Relaxed structures from a DFT study of these cases:
- the reaction O-H* + Ru(tmm)(CO)3 → O-Ru(CO)3(tmm·H)* (Ru(tmm)(CO)3 = tricarbonyl(trimethylenemethane)ruthenium) at a full inhibitor layer of acetylacetone (enol) (bound by Hacac + OH* → C5H7O2* + H2O; 3.3 per nm²), less one molecule per cell, on amorphous HfO2 with 6.7 OH per nm²
- the reaction [C5H7O2]* + Ru(tmm)(CO)3 → [C5H7O2]Ru(tmm)(CO)2* + CO (Ru(tmm)(CO)3 = tricarbonyl(trimethylenemethane)ruthenium) at a full inhibitor layer of acetylacetone (enol) (bound by Hacac + OH* → C5H7O2* + H2O; 3.3 per nm²), less one molecule per cell, on amorphous HfO2 with 6.7 OH per nm²
- tricarbonyl(trimethylenemethane)ruthenium adsorbed on a full inhibitor layer of acetylacetone (enol) (bound by Hacac + OH* → C5H7O2* + H2O; 3.3 per nm²), less one molecule per cell, on amorphous HfO2 with 6.7 OH per nm²
- the reaction Ru(tmm)(CO)3 → Ru(tmm)(CO)2* + CO (Ru(tmm)(CO)3 = tricarbonyl(trimethylenemethane)ruthenium) at a full inhibitor layer of acetylacetone (enol) (bound by Hacac + OH* → C5H7O2* + H2O; 3.3 per nm²), less one molecule per cell, on amorphous HfO2 with 6.7 OH per nm²
- tricarbonyl(trimethylenemethane)ruthenium adsorbed on a full inhibitor layer of acetylacetone (enol) (bound by Hacac + OH* → C5H7O2* + H2O; 3.3 per nm²) on amorphous HfO2 with 6.7 OH per nm²
- the reaction [C5H7O2]* + Ru(tmm)(CO)3 → [C5H7O2]Ru(tmm)(CO)2* + CO (Ru(tmm)(CO)3 = tricarbonyl(trimethylenemethane)ruthenium) at a full inhibitor layer of acetylacetone (enol) (bound by Hacac + OH* → C5H7O2* + H2O; 3.3 per nm²) on amorphous HfO2 with 6.7 OH per nm²
- the reaction O-H* + Ru(tmm)(CO)3 → O-Ru(CO)3(tmm·H)* (Ru(tmm)(CO)3 = tricarbonyl(trimethylenemethane)ruthenium) at a full inhibitor layer of acetylacetone (enol) (bound by Hacac + OH* → C5H7O2* + H2O; 3.3 per nm²) on amorphous HfO2 with 6.7 OH per nm²
- the reaction Ru(tmm)(CO)3 → Ru(tmm)(CO)2* + CO (Ru(tmm)(CO)3 = tricarbonyl(trimethylenemethane)ruthenium) at a full inhibitor layer of acetylacetone (enol) (bound by Hacac + OH* → C5H7O2* + H2O; 3.3 per nm²) on amorphous HfO2 with 6.7 OH per nm²

They can include metastable forms and reference structures, such as a clean host or a free molecule. Learned potentials proposed many of the starting structures, and made any amorphous part.

A slab (C27H44Hf28O70Ru), relaxed in r2SCAN+rVV10 with the first 49 atoms held:
170
Lattice="11.0452 0 0 -0.3012 10.8186 0 0 0 32.5" pbc="T T F"
H 3.936 6.808 6
O 4.147 7.473 6.655
H 0.503 1.544 7.021
H 2.618 3.776 7.005
O 1.034 0.885 7.479
O 1.971 3.436 7.627
H 6.892 8.544 7.691
O 1.544 9.102 7.869
O 9.528 8.735 8.066
Hf 3.057 7.979 8.209
H 4.377 10.627 8.22
O 2.018 6.307 8.3
O 4.565 9.685 8.312
O 6.901 8.257 8.61
Hf -0.088 9.996 8.559
O 10.165 4.413 8.75
Hf 2.333 1.742 8.914
O 4.261 1.958 8.916
Hf 1.026 4.792 8.981
H 6.879 6.044 8.958
O 9.872 0.572 9.287
O 6.962 5.309 9.578
O 7.571 2.533 9.751
Hf 8.725 8.243 9.782
O 1.72 0.124 9.932
Hf 5.617 9.168 10.042
O 1.548 3.061 10.13
Hf 8.717 4.309 10.109
O 3.958 7.954 10.117
Hf 5.618 2.347 10.356
O 9.403 6.454 10.389
O 10.53 9.066 10.431
O 5.564 0.263 10.567
Hf 8.797 1.012 10.78
O 7.66 9.826 10.836
O 0.983 5.385 10.872
O 5.046 4.194 10.951
O 6.887 7.56 10.973
O 9.74 2.813 11.216
Hf 6.206 5.764 11.69
O 1.466 8.172 11.661
Hf 0.733 10.249 11.7
Hf -0.152 6.857 11.828
Hf 0.517 3.438 11.92
O 7.726 4.499 11.956
O 4.279 2.079 12.061
O 6.846 1.814 12.203
Hf 3.387 7.977 12.179
O 5.192 9.052 12.168
O 9.97 0.173 12.243
O 1.001 1.494 12.342
O 4.186 6.147 12.365
O 10.265 5.043 12.563
O 2.792 10.186 12.595
Hf 5.187 0.313 12.683
Hf 4.026 3.956 12.818
O 9.4 8.121 12.774
Hf 7.356 8.701 12.776
O 2.028 4.088 13.183
O 6.801 6.867 13.493
Hf 7.422 3.171 13.598
O 5.78 4.301 13.626
O 6.674 10.447 13.581
O 0.439 9.905 13.694
O 0.411 6.869 13.872
Hf 10.73 1.065 13.951
O -0.084 3.148 14.174
O 8.821 1.743 14.306
O 3.048 8.124 14.29
Hf 10.24 5.134 14.528
O 4.384 0.218 14.614
O 3.751 2.806 14.637
Hf 10.128 8.616 14.692
Hf 2.233 10.136 14.685
O 8.283 4.733 14.782
O 7.942 8.718 14.881
O 1.529 1.203 15.034
O 6.53 1.833 15.144
Hf 1.844 3.316 15.109
O 3.268 5.357 15.187
Hf 7.91 0.164 15.296
H 4.934 7.113 15.267
O 9.638 10.512 15.334
Hf 7.522 6.675 15.428
Hf 1.829 6.864 15.365
O 9.566 6.82 15.527
O 0.776 5.042 15.781
O 0.961 8.672 15.821
Hf 4.754 1.74 15.969
O 5.436 6.741 16.015
O 5.986 10.258 16.527
O 5.433 3.694 16.626
H 6.372 3.94 16.594
O 3.183 0.257 16.845
C 0.203 2.811 16.92
Hf 4.192 5.274 16.897
O 2.967 3.409 17.048
O 7.277 5.344 17.122
H 4.065 8.877 17.244
H 0.556 0.052 17.269
O 2.616 6.665 17.312
O 8.446 0.739 17.374
O 8.022 7.797 17.359
O 10.369 2.792 17.621
C 5.901 9.848 17.739
H 2.644 3.071 17.892
C 2.546 0.388 17.959
H 1.028 9.484 17.957
O 5.15 1.594 18.117
H 8.025 2.943 18.063
C 8.085 5.072 18.083
C 4.762 8.951 18.071
C 0.914 10.563 18.087
H 2.218 6.7 18.2
C 8.858 7.348 18.195
H 5.169 7.959 18.262
H 9.737 9.27 18.445
C 8.138 0.283 18.521
C 9.029 5.984 18.51
C 6.794 10.206 18.741
C 7.851 3.768 18.757
H 6.795 3.71 19.031
O 4.449 5.545 19.009
C 9.653 8.335 18.993
H 4.251 9.276 18.979
C 3.079 1.046 19.072
C 4.413 1.485 19.135
H 0.459 10.782 19.052
H 10.638 7.929 19.231
H 1.09 3.942 19.296
H 9.739 5.709 19.278
H 9.84 1.257 19.405
H 8.476 3.65 19.64
C 8.926 0.759 19.714
H 6.8 6.621 19.693
H 6.633 9.816 19.738
O 1.69 6.63 19.912
H 9.137 8.525 19.94
H 2.49 1.062 19.978
C 4.729 6.268 20.046
H 10.58 3.394 20.119
C 0.557 3.73 20.216
H 8.325 1.464 20.294
H 8.862 10.743 20.374
H 5.957 1.231 20.55
C 5.034 1.807 20.46
H 5.306 2.866 20.483
C 6.158 6.24 20.491
H 2.217 9.448 20.525
H 3.167 4.127 20.6
C 2.488 7.352 20.597
H 6.471 5.21 20.671
C 3.873 7.106 20.745
C 1.955 8.627 21.203
H 4.373 1.594 21.296
H 0.871 8.587 21.298
C 1.291 3.397 21.39
H 6.33 6.82 21.394
C 2.596 3.944 21.503
H 4.357 7.71 21.503
Ru 0.889 5.407 21.663
C 10.203 6.12 21.804
O 9.118 6.467 21.994
H 2.407 8.846 22.171
H 3.152 3.816 22.423
H 10.508 3.191 22.564
C 0.5 3.505 22.598
C 1.512 6.286 23.206
H 0.993 3.362 23.552
O 1.891 6.73 24.198

A slab (C26H44Hf28O69Ru), relaxed in r2SCAN+rVV10 with the first 49 atoms held:
168
Lattice="11.0452 0 0 -0.3012 10.8186 0 0 0 32.5" pbc="T T F"
H 3.936 6.808 6
O 4.147 7.473 6.655
H 0.503 1.544 7.021
H 2.618 3.776 7.005
O 1.034 0.885 7.479
O 1.971 3.436 7.627
H 6.892 8.544 7.691
O 1.544 9.102 7.869
O 9.528 8.735 8.066
Hf 3.057 7.979 8.209
H 4.377 10.627 8.22
O 2.018 6.307 8.3
O 4.565 9.685 8.312
O 6.901 8.257 8.61
Hf -0.088 9.996 8.559
O 10.165 4.413 8.75
Hf 2.333 1.742 8.914
O 4.261 1.958 8.916
Hf 1.026 4.792 8.981
H 6.879 6.044 8.958
O 9.872 0.572 9.287
O 6.962 5.309 9.578
O 7.571 2.533 9.751
Hf 8.725 8.243 9.782
O 1.72 0.124 9.932
Hf 5.617 9.168 10.042
O 1.548 3.061 10.13
Hf 8.717 4.309 10.109
O 3.958 7.954 10.117
Hf 5.618 2.347 10.356
O 9.403 6.454 10.389
O 10.53 9.066 10.431
O 5.564 0.263 10.567
Hf 8.797 1.012 10.78
O 7.66 9.826 10.836
O 0.983 5.385 10.872
O 5.046 4.194 10.951
O 6.887 7.56 10.973
O 9.74 2.813 11.216
Hf 6.206 5.764 11.69
O 1.466 8.172 11.661
Hf 0.733 10.249 11.7
Hf -0.152 6.857 11.828
Hf 0.517 3.438 11.92
O 7.726 4.499 11.956
O 4.279 2.079 12.061
O 6.846 1.814 12.203
Hf 3.387 7.977 12.179
O 5.192 9.052 12.168
O 9.987 0.179 12.238
O 1.019 1.499 12.363
O 4.187 6.152 12.362
O 10.268 5.044 12.57
O 2.796 10.184 12.603
Hf 5.182 0.313 12.684
Hf 4.034 3.96 12.807
O 9.407 8.125 12.766
Hf 7.356 8.705 12.769
O 2.037 4.104 13.159
O 6.797 6.87 13.485
Hf 7.419 3.17 13.598
O 5.783 4.315 13.618
O 6.67 10.448 13.575
O 0.452 9.92 13.706
O 0.409 6.858 13.878
Hf 10.739 1.074 13.969
O -0.073 3.15 14.167
O 8.823 1.747 14.29
O 3.035 8.126 14.301
Hf 10.239 5.121 14.543
O 4.388 0.21 14.621
O 3.76 2.807 14.61
Hf 10.126 8.614 14.685
Hf 2.235 10.125 14.705
O 8.28 4.734 14.773
O 7.942 8.716 14.862
O 1.501 1.246 15.113
O 6.52 1.831 15.134
Hf 1.856 3.333 15.064
O 3.251 5.354 15.169
Hf 7.913 0.17 15.284
H 4.921 7.122 15.273
O 9.631 10.503 15.319
Hf 7.515 6.679 15.415
Hf 1.814 6.856 15.374
O 9.561 6.82 15.527
O 0.773 4.994 15.803
O 0.954 8.668 15.824
Hf 4.743 1.743 15.962
O 5.427 6.732 16.009
O 5.427 3.706 16.605
H 6.368 3.951 16.604
O 6.067 10.251 16.587
O 3.226 0.216 16.847
Hf 4.18 5.269 16.877
O 2.934 3.365 17.015
O 7.3 5.338 17.107
O 8.533 0.851 17.311
O 2.621 6.667 17.302
O 7.973 7.837 17.33
H 0.611 0.117 17.389
H 4.145 8.958 17.522
H 2.535 3.062 17.84
C 6.042 9.897 17.82
H 8.66 3.046 17.949
H 1.049 9.449 17.893
C 2.633 0.306 17.995
C 8.165 5.1 18.026
O 5.201 1.614 18.088
C 0.991 10.512 18.137
H 2.282 6.754 18.216
C 8.837 7.415 18.154
H 5.407 7.949 18.206
C 4.97 8.949 18.228
H 9.749 9.328 18.331
C 8.283 0.415 18.478
C 9.053 6.062 18.459
C 8.125 3.735 18.612
H 7.097 3.37 18.654
H 1.166 4.318 18.682
C 6.955 10.337 18.771
C 9.642 8.419 18.918
O 4.479 5.566 18.963
C 3.211 0.912 19.109
C 4.511 1.437 19.131
H 0.593 10.656 19.139
H 10.006 1.453 19.233
H 9.806 5.807 19.188
H 10.619 8.008 19.179
H 4.619 9.144 19.241
H 10.6 3.66 19.262
C 0.575 3.918 19.5
C 9.152 0.896 19.611
H 8.577 3.709 19.602
H 6.864 6.589 19.807
H 9.122 8.662 19.85
H 6.848 9.98 19.787
O 1.801 6.729 19.872
H 2.654 0.89 20.035
C 4.793 6.173 20.057
H 9.502 0.054 20.209
H 3.173 4.074 20.171
H 8.575 1.54 20.28
C 5.161 1.801 20.431
H 5.343 2.879 20.449
H 6.525 4.99 20.422
H 6.132 1.305 20.476
C 6.218 6.034 20.493
C 1.197 3.319 20.63
C 2.602 7.302 20.684
C 3.97 6.981 20.831
H 2.398 9.388 20.944
C 2.505 3.759 20.962
H 4.559 1.526 21.295
Ru 0.863 5.245 21.309
H 6.389 6.396 21.503
H 0.994 8.46 21.512
C 2.082 8.479 21.47
H 10.32 2.98 21.611
C 10.228 6.045 21.576
H 4.466 7.47 21.66
C 0.32 3.213 21.779
H 2.961 3.411 21.881
O 9.182 6.45 21.853
H 2.495 8.522 22.478
H 0.731 2.836 22.709
C 1.461 5.748 23.017
O 1.83 5.957 24.088

A slab (C22H38Hf28O69Ru), relaxed in r2SCAN+rVV10 with the first 49 atoms held:
158
Lattice="11.0452 0 0 -0.3012 10.8186 0 0 0 32.5" pbc="T T F"
H 3.936 6.808 6
O 4.147 7.473 6.655
H 0.503 1.544 7.021
H 2.618 3.776 7.005
O 1.034 0.885 7.479
O 1.971 3.436 7.627
H 6.892 8.544 7.691
O 1.544 9.102 7.869
O 9.528 8.735 8.066
Hf 3.057 7.979 8.209
H 4.377 10.627 8.22
O 2.018 6.307 8.3
O 4.565 9.685 8.312
O 6.901 8.257 8.61
Hf -0.088 9.996 8.559
O 10.165 4.413 8.75
Hf 2.333 1.742 8.914
O 4.261 1.958 8.916
Hf 1.026 4.792 8.981
H 6.879 6.044 8.958
O 9.872 0.572 9.287
O 6.962 5.309 9.578
O 7.571 2.533 9.751
Hf 8.725 8.243 9.782
O 1.72 0.124 9.932
Hf 5.617 9.168 10.042
O 1.548 3.061 10.13
Hf 8.717 4.309 10.109
O 3.958 7.954 10.117
Hf 5.618 2.347 10.356
O 9.403 6.454 10.389
O 10.53 9.066 10.431
O 5.564 0.263 10.567
Hf 8.797 1.012 10.78
O 7.66 9.826 10.836
O 0.983 5.385 10.872
O 5.046 4.194 10.951
O 6.887 7.56 10.973
O 9.74 2.813 11.216
Hf 6.206 5.764 11.69
O 1.466 8.172 11.661
Hf 0.733 10.249 11.7
Hf -0.152 6.857 11.828
Hf 0.517 3.438 11.92
O 7.726 4.499 11.956
O 4.279 2.079 12.061
O 6.846 1.814 12.203
Hf 3.387 7.977 12.179
O 5.192 9.052 12.168
O 9.976 0.178 12.258
O 1.013 1.496 12.357
O 4.185 6.155 12.38
O 10.287 5.045 12.596
O 2.797 10.202 12.606
Hf 5.132 0.315 12.681
Hf 7.366 8.683 12.747
Hf 4.057 3.937 12.821
O 9.417 8.114 12.774
O 2.067 4.098 13.156
O 6.808 6.868 13.477
O 6.667 10.458 13.493
Hf 7.424 3.198 13.587
O 5.798 4.372 13.6
O 0.441 9.922 13.722
O 0.397 6.862 13.909
Hf 10.76 1.083 13.98
O -0.039 3.157 14.181
O 8.845 1.781 14.276
O 3.001 8.112 14.264
O 3.847 2.771 14.617
Hf 10.257 5.14 14.579
O 4.411 0.17 14.663
Hf 10.123 8.621 14.709
Hf 2.234 10.117 14.738
O 8.289 4.768 14.761
O 7.94 8.746 14.818
H 5.055 6.278 15.042
Hf 7.87 0.187 15.124
O 1.528 1.226 15.091
O 6.527 1.93 15.057
Hf 1.922 3.323 15.06
O 3.228 5.256 15.302
Hf 7.503 6.674 15.424
Hf 1.864 6.843 15.374
O 9.597 10.54 15.392
O 9.555 6.863 15.616
O 0.788 4.978 15.836
O 0.965 8.65 15.841
O 5.481 6.34 15.916
Hf 4.831 1.674 16.044
O 6.211 10.811 16.644
H 6.47 3.921 16.791
O 3.159 0.073 16.871
O 3.039 3.11 16.93
O 5.541 3.654 16.88
H 6.053 9.918 16.977
Hf 4.136 5.118 17.069
H 0.513 0.372 17.178
O 7.702 5.331 17.207
O 7.422 8 17.206
O 2.75 6.793 17.284
H 0.639 9.597 17.691
H 2.669 2.939 17.806
C 2.47 0.238 17.953
C 0.739 10.647 17.968
H 2.513 7.315 18.053
O 5.069 1.494 18.249
H 9.172 9.798 18.22
C 8.268 5.51 18.325
C 8.141 7.954 18.25
H 9.333 3.693 18.593
O 5.168 6.296 18.611
C 8.611 6.771 18.827
H 0.58 0.035 18.932
C 8.467 9.28 18.879
H 7.574 9.907 18.927
O 3.182 4.532 18.977
C 3.001 0.8 19.117
H 7.666 3.643 19.145
C 8.562 4.267 19.115
C 4.303 1.321 19.227
H 5.46 8.779 19.425
O 0.786 7.732 19.52
C 4.761 6.8 19.698
H 9.177 6.828 19.747
H 8.915 9.181 19.867
H 2.371 0.809 19.996
H 8.903 4.481 20.127
C 2.985 5.152 20.071
C 5.494 8.009 20.2
H 6.546 7.754 20.344
C 3.685 6.296 20.449
H 5.074 2.795 20.546
H 0.946 4.75 20.48
C 0.609 8.262 20.516
C 4.836 1.728 20.574
H 5.771 1.195 20.761
H 2.047 3.501 21.032
C 1.917 4.582 20.957
H 5.074 8.399 21.124
O 10.815 1.043 21.344
H 4.137 1.527 21.384
H 3.434 6.775 21.386
C -0.188 10.812 21.645
H 1.915 5.029 21.949
H 9.001 7.468 21.995
Ru 0.322 9.066 22.233
C 2.162 9.469 22.542
C 9.285 8.311 22.613
H 8.548 9.099 22.706
H -0.039 6.29 22.795
O 3.262 9.699 22.762
C 0.204 7.155 23.398
C 10.217 8.105 23.677
H 1.003 7.027 24.118
C 10.651 9.293 24.344
H 9.944 10.101 24.484
H 0.394 9.217 25.082

A slab (C22H38Hf28O69Ru), relaxed in r2SCAN+rVV10 with the first 49 atoms held:
158
Lattice="11.0452 0 0 -0.3012 10.8186 0 0 0 32.5" pbc="T T F"
H 3.936 6.808 6
O 4.147 7.473 6.655
H 0.503 1.544 7.021
H 2.618 3.776 7.005
O 1.034 0.885 7.479
O 1.971 3.436 7.627
H 6.892 8.544 7.691
O 1.544 9.102 7.869
O 9.528 8.735 8.066
Hf 3.057 7.979 8.209
H 4.377 10.627 8.22
O 2.018 6.307 8.3
O 4.565 9.685 8.312
O 6.901 8.257 8.61
Hf -0.088 9.996 8.559
O 10.165 4.413 8.75
Hf 2.333 1.742 8.914
O 4.261 1.958 8.916
Hf 1.026 4.792 8.981
H 6.879 6.044 8.958
O 9.872 0.572 9.287
O 6.962 5.309 9.578
O 7.571 2.533 9.751
Hf 8.725 8.243 9.782
O 1.72 0.124 9.932
Hf 5.617 9.168 10.042
O 1.548 3.061 10.13
Hf 8.717 4.309 10.109
O 3.958 7.954 10.117
Hf 5.618 2.347 10.356
O 9.403 6.454 10.389
O 10.53 9.066 10.431
O 5.564 0.263 10.567
Hf 8.797 1.012 10.78
O 7.66 9.826 10.836
O 0.983 5.385 10.872
O 5.046 4.194 10.951
O 6.887 7.56 10.973
O 9.74 2.813 11.216
Hf 6.206 5.764 11.69
O 1.466 8.172 11.661
Hf 0.733 10.249 11.7
Hf -0.152 6.857 11.828
Hf 0.517 3.438 11.92
O 7.726 4.499 11.956
O 4.279 2.079 12.061
O 6.846 1.814 12.203
Hf 3.387 7.977 12.179
O 5.192 9.052 12.168
O 9.976 0.182 12.261
O 1.015 1.497 12.363
O 4.185 6.154 12.38
O 10.287 5.042 12.598
O 2.797 10.203 12.607
Hf 5.135 0.316 12.681
Hf 7.365 8.685 12.746
Hf 4.056 3.937 12.822
O 9.415 8.115 12.77
O 2.066 4.098 13.161
O 6.807 6.869 13.476
O 6.666 10.459 13.495
Hf 7.426 3.198 13.587
O 5.798 4.369 13.599
O 0.442 9.925 13.719
O 0.394 6.862 13.901
Hf 10.765 1.081 13.989
O -0.036 3.154 14.192
O 8.848 1.778 14.277
O 3.008 8.111 14.258
O 3.844 2.772 14.621
Hf 10.256 5.139 14.581
O 4.413 0.174 14.663
Hf 10.123 8.621 14.704
Hf 2.237 10.118 14.735
O 8.288 4.768 14.765
O 7.94 8.749 14.815
H 5.037 6.345 15.049
Hf 7.874 0.184 15.126
O 1.537 1.216 15.109
O 6.53 1.93 15.057
Hf 1.921 3.324 15.07
O 3.224 5.257 15.301
Hf 7.501 6.679 15.425
Hf 1.862 6.846 15.36
O 9.602 10.536 15.4
O 9.556 6.863 15.61
O 0.788 4.988 15.838
O 0.963 8.649 15.82
O 5.471 6.378 15.919
Hf 4.836 1.68 16.039
O 6.528 0 16.655
H 6.46 3.95 16.771
O 3.201 0.044 16.892
O 3.031 3.126 16.943
O 5.531 3.681 16.854
H 6.076 9.929 16.998
Hf 4.127 5.134 17.066
O 7.665 5.345 17.199
O 7.464 8.008 17.209
O 2.771 6.847 17.254
H 0.246 10.785 17.373
H 2.628 2.949 17.803
H 0.945 9.276 17.846
C 2.558 0.138 18.008
H 2.632 7.416 18.012
C 0.908 10.331 18.119
O 5.086 1.551 18.233
C 8.192 7.94 18.247
H 9.236 9.772 18.156
C 8.202 5.501 18.335
H 8.942 3.527 18.568
O 5.173 6.293 18.619
C 8.611 6.742 18.835
C 8.575 9.256 18.86
O 3.1 4.629 18.964
H 7.692 9.888 18.976
C 3.048 0.814 19.128
O 0.073 2.293 19.125
C 8.363 4.25 19.146
H 0.489 10.464 19.113
C 4.301 1.446 19.206
H 7.375 3.807 19.303
H 5.525 8.828 19.335
C 4.71 6.896 19.632
H 9.158 6.779 19.768
H 9.089 9.148 19.815
H 2.425 0.816 20.011
C 2.828 5.36 19.97
H 8.844 4.43 20.106
C 5.484 8.08 20.131
C 10.86 1.936 20.178
H 0.768 4.925 20.201
H 5.157 3.039 20.313
C 3.531 6.519 20.301
H 6.514 7.779 20.332
C 4.764 2.04 20.507
C 1.674 4.905 20.814
H 5.577 1.434 20.91
H 5.042 8.523 21.021
H 1.83 3.866 21.113
H 3.968 2.101 21.247
H 3.226 7.082 21.172
H 0.847 10.054 21.335
O 7.629 0.277 21.443
C 8.664 0.741 21.592
H 1.528 5.523 21.698
Ru 10.416 1.4 21.97
C 0.061 10.2 22.066
H 2.222 1.281 22.18
H 10.41 9.378 22.186
C 9.926 3.16 22.521
C 1.415 1.388 22.893
O 9.667 4.213 22.887
C 0.608 0.242 23.181
H 1.556 2.136 23.663
C 10.524 0.494 24.019
H 9.507 10.517 24.183
H 10.616 1.225 24.812

A slab (C15H32Hf28O66), relaxed in r2SCAN+rVV10 with the first 49 atoms held:
141
Lattice="11.0452 0 0 -0.3012 10.8186 0 0 0 30" pbc="T T F"
H 3.936 6.808 6
O 4.147 7.473 6.655
H 0.503 1.544 7.021
H 2.618 3.776 7.005
O 1.034 0.885 7.479
O 1.971 3.436 7.627
H 6.892 8.544 7.691
O 1.544 9.102 7.87
O 9.528 8.735 8.066
Hf 3.057 7.979 8.209
H 4.377 10.627 8.22
O 2.018 6.307 8.3
O 4.565 9.685 8.312
O 6.901 8.257 8.61
Hf -0.088 9.996 8.559
O 10.165 4.413 8.75
Hf 2.333 1.742 8.914
O 4.261 1.958 8.916
Hf 1.026 4.792 8.981
H 6.879 6.044 8.958
O 9.872 0.572 9.287
O 6.962 5.309 9.578
O 7.571 2.533 9.751
Hf 8.725 8.243 9.782
O 1.72 0.124 9.932
Hf 5.617 9.168 10.042
O 1.548 3.061 10.13
Hf 8.717 4.309 10.109
O 3.958 7.954 10.117
Hf 5.618 2.347 10.356
O 9.403 6.454 10.389
O 10.53 9.066 10.431
O 5.564 0.263 10.567
Hf 8.797 1.012 10.78
O 7.66 9.826 10.836
O 0.983 5.385 10.872
O 5.046 4.194 10.951
O 6.887 7.56 10.973
O 9.74 2.813 11.216
Hf 6.206 5.764 11.69
O 1.466 8.172 11.661
Hf 0.733 10.249 11.7
Hf -0.152 6.857 11.828
Hf 0.517 3.438 11.92
O 7.726 4.499 11.956
O 4.279 2.079 12.061
O 6.846 1.814 12.203
Hf 3.387 7.977 12.179
O 5.192 9.052 12.168
O 9.977 0.18 12.259
O 1.014 1.497 12.361
O 4.185 6.155 12.38
O 10.287 5.044 12.597
O 2.797 10.203 12.607
Hf 5.131 0.314 12.682
Hf 7.366 8.683 12.747
Hf 4.056 3.937 12.82
O 9.416 8.115 12.773
O 2.066 4.1 13.157
O 6.807 6.869 13.478
O 6.665 10.457 13.494
Hf 7.423 3.198 13.587
O 5.797 4.371 13.599
O 0.441 9.923 13.722
O 0.395 6.863 13.906
Hf 10.762 1.083 13.983
O -0.037 3.157 14.185
O 8.847 1.781 14.277
O 3.003 8.111 14.262
O 3.845 2.77 14.613
Hf 10.257 5.139 14.58
O 4.41 0.168 14.666
Hf 10.123 8.621 14.708
Hf 2.232 10.117 14.74
O 8.289 4.768 14.761
O 7.94 8.746 14.819
H 5.049 6.311 15.047
Hf 7.871 0.186 15.124
O 1.53 1.222 15.1
O 6.526 1.928 15.055
Hf 1.922 3.324 15.062
O 3.222 5.253 15.302
Hf 7.503 6.677 15.427
Hf 1.863 6.846 15.368
O 9.599 10.539 15.395
O 9.556 6.862 15.614
O 0.787 4.981 15.84
O 0.964 8.651 15.836
O 5.479 6.353 15.919
Hf 4.83 1.674 16.04
O 6.222 10.809 16.648
H 6.471 3.93 16.784
O 3.163 0.06 16.884
O 3.046 3.104 16.929
O 5.541 3.664 16.87
H 6.074 9.917 16.987
Hf 4.133 5.118 17.064
H 0.506 0.137 17.244
O 7.702 5.333 17.204
O 7.437 7.997 17.215
O 2.774 6.829 17.262
H 2.667 2.926 17.799
H 0.763 9.438 17.859
C 2.493 0.203 17.98
H 2.635 7.411 18.011
C 0.793 10.512 18.054
O 5.075 1.509 18.235
H 9.169 9.802 18.198
C 8.284 5.503 18.315
C 8.168 7.944 18.252
H 9.34 3.678 18.555
O 5.164 6.266 18.626
C 8.644 6.758 18.82
O 3.111 4.581 18.946
C 8.503 9.266 18.882
H 7.605 9.879 18.978
H 0.343 10.746 19.017
C 3.013 0.82 19.121
H 7.678 3.633 19.123
C 8.578 4.252 19.091
C 4.308 1.361 19.216
H 5.498 8.778 19.4
C 4.707 6.835 19.66
H 9.211 6.81 19.739
H 8.996 9.162 19.848
H 2.395 0.819 20.008
C 2.836 5.282 19.973
H 8.928 4.455 20.102
H 0.779 4.84 20.185
C 5.478 8.011 20.179
C 3.539 6.43 20.334
H 6.514 7.713 20.353
C 4.835 1.817 20.549
H 5.002 2.897 20.501
H 5.805 1.35 20.727
C 1.683 4.795 20.798
H 1.843 3.745 21.052
H 5.048 8.426 21.088
H 3.239 6.968 21.221
H 4.16 1.59 21.372
H 1.536 5.377 21.706
